Relaxed surfaces of Mn5GeB2 (I4/mcm)

Miller indices refer to the conventional cell with roughly a = 5.6 Å, c = 10.4 Å. A slab's termination, or an adsorbate's site, needn't be the most stable one. Unless it was free, the lattice is the bulk crystal's, which may come from another functional.

A (001) slab with CO2H added as an adsorbate (B16CGe8HMn40O2, net moment 78.3 μB), relaxed in RPBE with the first 34 atoms held:
68
Lattice="5.6687 5.6687 0 -5.6687 5.6687 0 0 0 24.8939" pbc="T T F"
Ge 0 0 5.829
Ge 0 5.669 5.829
Mn -1.009 1.849 7.138
Mn 1.009 3.82 7.138
Mn -1.849 4.66 7.138
Mn 3.82 4.66 7.138
Mn -3.82 6.678 7.138
Mn 1.849 6.678 7.138
Mn -1.009 7.518 7.138
Mn 1.009 9.489 7.138
Mn 0 0 8.538
B 0.672 2.171 8.526
Mn -2.834 2.834 8.54
Mn 2.834 2.834 8.54
B -0.672 3.498 8.526
B -3.498 4.997 8.526
B 2.171 4.997 8.526
Mn 0 5.669 8.538
B -2.171 6.34 8.526
B 3.498 6.34 8.526
B 0.672 7.84 8.526
B -0.672 9.166 8.526
Mn -0.957 1.868 9.925
Mn 0.957 3.801 9.925
Mn -1.868 4.712 9.925
Mn 3.801 4.712 9.925
Mn -3.801 6.625 9.925
Mn 1.868 6.625 9.925
Mn -0.957 7.536 9.925
Mn 0.957 9.47 9.925
Ge 0 0 11.209
Ge -2.834 2.834 11.185
Ge 2.834 2.834 11.185
Ge 0 5.669 11.209
Mn 0.975 1.884 12.476
Mn -0.963 3.789 12.471
Mn -3.779 4.69 12.469
Mn 1.874 4.7 12.483
Mn -1.865 6.643 12.471
Mn 3.779 6.635 12.471
Mn 0.971 7.54 12.492
Mn -0.971 9.445 12.468
B -3.499 6.34 13.84
Mn -0.004 11.322 13.752
B -0.665 2.16 13.856
Mn 2.838 2.84 13.86
B 0.661 3.473 13.892
B -2.159 5.005 13.867
B 3.504 5.02 13.876
Mn -0.004 5.665 13.86
B 2.185 6.341 13.903
B -0.672 7.853 13.9
Mn 2.836 8.498 13.876
B 0.658 9.183 13.885
Mn 0.927 1.672 15.23
Mn 1.804 4.677 15.241
Mn -0.991 3.839 15.277
Mn -3.852 4.733 15.252
Mn -1.832 6.652 15.255
Mn 3.936 6.662 15.344
Mn 0.976 7.491 15.259
Mn -0.99 9.594 15.338
Ge 2.744 2.795 16.496
Ge 2.784 8.531 16.555
C 0.218 0.694 16.803
O 4.952 5.414 16.816
O 0.577 1.049 18.071
H 0.054 0.484 18.681

A (001) slab with CO2H added as an adsorbate (B16CGe8HMn40O2, net moment 79.9 μB), relaxed in RPBE with the first 34 atoms held:
68
Lattice="5.6687 5.6687 0 -5.6687 5.6687 0 0 0 24.8939" pbc="T T F"
Ge 0 0 5.829
Ge 0 5.669 5.829
Mn -1.009 1.849 7.138
Mn 1.009 3.82 7.138
Mn -1.849 4.66 7.138
Mn 3.82 4.66 7.138
Mn -3.82 6.678 7.138
Mn 1.849 6.678 7.138
Mn -1.009 7.518 7.138
Mn 1.009 9.489 7.138
Mn 0 0 8.538
B 0.672 2.171 8.526
Mn -2.834 2.834 8.54
Mn 2.834 2.834 8.54
B -0.672 3.498 8.526
B -3.498 4.997 8.526
B 2.171 4.997 8.526
Mn 0 5.669 8.538
B -2.171 6.34 8.526
B 3.498 6.34 8.526
B 0.672 7.84 8.526
B -0.672 9.166 8.526
Mn -0.957 1.868 9.925
Mn 0.957 3.801 9.925
Mn -1.868 4.712 9.925
Mn 3.801 4.712 9.925
Mn -3.801 6.625 9.925
Mn 1.868 6.625 9.925
Mn -0.957 7.536 9.925
Mn 0.957 9.47 9.925
Ge 0 0 11.209
Ge -2.834 2.834 11.185
Ge 2.834 2.834 11.185
Ge 0 5.669 11.209
Mn 0.977 1.863 12.452
Mn -0.977 3.805 12.451
Mn -3.797 4.693 12.471
Mn 1.89 4.712 12.46
Mn -1.872 6.644 12.472
Mn 3.779 6.626 12.46
Mn 0.953 7.564 12.495
Mn -0.953 9.442 12.495
B -0.675 2.171 13.81
B 0.675 3.497 13.81
Mn 0.005 5.689 13.838
Mn -0.005 11.317 13.839
B -2.156 5.006 13.854
B 3.51 4.992 13.881
B -3.513 6.331 13.854
B 2.16 6.346 13.882
B -0.658 7.835 13.933
Mn -2.828 8.5 13.858
Mn 2.828 8.506 13.858
B 0.658 9.171 13.934
Mn 0.925 1.809 15.193
Mn -0.925 3.86 15.193
Mn 1.807 4.671 15.208
Mn 3.861 6.667 15.208
Mn -3.808 4.702 15.278
Mn -1.861 6.635 15.28
Mn 1.017 7.462 15.417
Mn -1.017 9.544 15.417
Ge 2.652 2.798 16.53
Ge -2.653 2.872 16.53
O 0.279 7.395 17.383
O -0.282 9.596 17.39
C -0.001 8.495 17.962
H 0.004 8.492 19.07
